Relaxed structures: CaSc4Zn5

Films of CaSc4Zn5 were cut with (110) or (101) faces. Each has the bulk's composition, and bare surfaces. Indices refer to the conventional cell of the ordered crystal (P4/mmm). On the cubic axes of the simpler crystal in which Ca and Sc aren't told apart, (110) is of the type {110} and (101) is of the type {510}. The in-plane lattice was held at the bulk's, and all atoms relaxed.

CaSc4Zn5 (P4/mmm), relaxed in PBEsol:
{"group": "P4/mmm", "cell": {"a": 3.353, "c": 16.827}, "sites": [["Ca", "1a", 0, 0, 0], ["Sc", "2g", 0, 0, 0.2105], ["Sc", "2g", 0, 0, 0.4035], ["Zn", "1d", 0.5, 0.5, 0.5], ["Zn", "2h", 0.5, 0.5, 0.1201], ["Zn", "2h", 0.5, 0.5, 0.3068]]}

The (110) surface of CaSc4Zn5 (P4/mmm), 9.5 Å film, relaxed in r2SCAN:
40
Lattice="16.9897 0 0 0 4.785 0 0 0 20.1128" pbc="T T F"
Ca 0 2.393 5.992
Sc 3.61 2.393 6.534
Sc 6.878 2.393 6.492
Sc 10.112 2.393 6.492
Sc 13.38 2.393 6.534
Zn 2.131 0 6.555
Zn 5.177 0 6.615
Zn 8.495 0 6.555
Zn 11.813 0 6.615
Zn 14.858 0 6.555
Zn 1.946 2.393 8.684
Zn 15.044 2.393 8.684
Ca 0 0 8.762
Zn 5.253 2.393 8.849
Zn 11.737 2.393 8.849
Sc 6.867 0 8.899
Sc 10.123 0 8.899
Zn 8.495 2.393 8.862
Sc 3.541 0 8.956
Sc 13.449 0 8.956
Sc 3.541 2.393 11.157
Sc 6.867 2.393 11.214
Sc 10.123 2.393 11.214
Sc 13.449 2.393 11.157
Zn 5.253 0 11.264
Zn 8.495 0 11.251
Zn 11.737 0 11.264
Zn 1.946 0 11.429
Zn 15.044 0 11.429
Ca 0 2.393 11.351
Zn 5.177 2.393 13.498
Zn 11.813 2.393 13.498
Sc 3.61 0 13.579
Sc 6.878 0 13.621
Sc 10.112 0 13.621
Sc 13.38 0 13.579
Zn 2.131 2.393 13.558
Zn 8.495 2.393 13.558
Zn 14.858 2.393 13.558
Ca 0 0 14.121

The (110) surface of CaSc4Zn5 (P4/mmm), 9.5 Å film, relaxed in PBEsol:
40
Lattice="16.8267 0 0 0 4.7415 0 0 0 20.1128" pbc="T T F"
Ca 0 2.371 6.053
Sc 6.81 2.371 6.525
Sc 10.017 2.371 6.525
Zn 2.095 0 6.599
Zn 8.413 0 6.606
Zn 14.732 0 6.599
Sc 3.581 2.371 6.556
Sc 13.246 2.371 6.556
Zn 5.14 0 6.652
Zn 11.687 0 6.652
Zn 1.929 2.371 8.697
Zn 14.898 2.371 8.697
Ca 0 0 8.788
Sc 6.799 0 8.918
Sc 10.027 0 8.918
Zn 5.2 2.371 8.855
Zn 8.413 2.371 8.863
Zn 11.626 2.371 8.855
Sc 3.508 0 8.966
Sc 13.319 0 8.966
Sc 3.508 2.371 11.147
Sc 13.319 2.371 11.147
Zn 8.413 0 11.25
Sc 6.799 2.371 11.195
Sc 10.027 2.371 11.195
Zn 5.2 0 11.258
Zn 11.626 0 11.258
Ca 0 2.371 11.325
Zn 1.929 0 11.416
Zn 14.898 0 11.416
Zn 2.095 2.371 13.514
Zn 5.14 2.371 13.461
Zn 8.413 2.371 13.507
Zn 11.687 2.371 13.461
Zn 14.732 2.371 13.514
Sc 3.581 0 13.557
Sc 6.81 0 13.588
Sc 10.017 0 13.588
Sc 13.246 0 13.557
Ca 0 0 14.06

The (101) surface of CaSc4Zn5 (P4/mmm), 9.9 Å film, relaxed in r2SCAN:
30
Lattice="17.3233 0 0 0 3.3835 0 0 0 22.2301" pbc="T T F"
Zn 2.087 1.692 6.462
Sc 9.772 0 6.69
Sc 13.06 0 7.163
Zn 4.755 1.692 7.291
Ca 16.782 0 7.541
Zn 7.82 1.692 7.842
Sc 2.798 0 8.511
Zn 11.228 1.692 8.497
Zn 14.447 1.692 8.847
Sc 6.022 0 9.197
Sc 9.277 0 9.797
Zn 0.966 1.692 9.808
Sc 12.622 0 10.364
Zn 4.01 1.692 10.594
Ca 16 0 11.115
Zn 7.338 1.692 11.115
Zn 10.667 1.692 11.636
Sc 2.055 0 11.866
Sc 5.4 0 12.433
Zn 13.711 1.692 12.422
Sc 8.655 0 13.033
Zn 0.23 1.692 13.384
Sc 11.879 0 13.719
Zn 3.449 1.692 13.733
Zn 6.857 1.692 14.388
Ca 15.218 0 14.689
Zn 9.922 1.692 14.939
Sc 1.617 0 15.067
Sc 4.905 0 15.54
Zn 12.59 1.692 15.768

The (101) surface of CaSc4Zn5 (P4/mmm), 9.9 Å film, relaxed in PBEsol:
30
Lattice="17.1574 0 0 0 3.3527 0 0 0 22.2301" pbc="T T F"
Zn 2.105 1.676 6.52
Sc 9.69 0 6.724
Sc 12.945 0 7.206
Zn 4.745 1.676 7.313
Ca 16.638 0 7.576
Zn 7.704 1.676 7.845
Zn 11.117 1.676 8.524
Sc 2.798 0 8.566
Zn 14.325 1.676 8.895
Sc 5.948 0 9.237
Sc 9.171 0 9.778
Zn 0.948 1.676 9.823
Sc 12.494 0 10.37
Zn 3.993 1.676 10.632
Ca 15.847 0 11.115
Zn 7.268 1.676 11.115
Zn 10.543 1.676 11.598
Sc 2.042 0 11.86
Zn 13.588 1.676 12.408
Sc 5.365 0 12.452
Sc 8.588 0 12.993
Zn 0.211 1.676 13.335
Sc 11.738 0 13.664
Zn 3.419 1.676 13.706
Zn 6.832 1.676 14.385
Ca 15.056 0 14.655
Zn 9.791 1.676 14.917
Sc 1.592 0 15.024
Sc 4.846 0 15.506
Zn 12.432 1.676 15.711
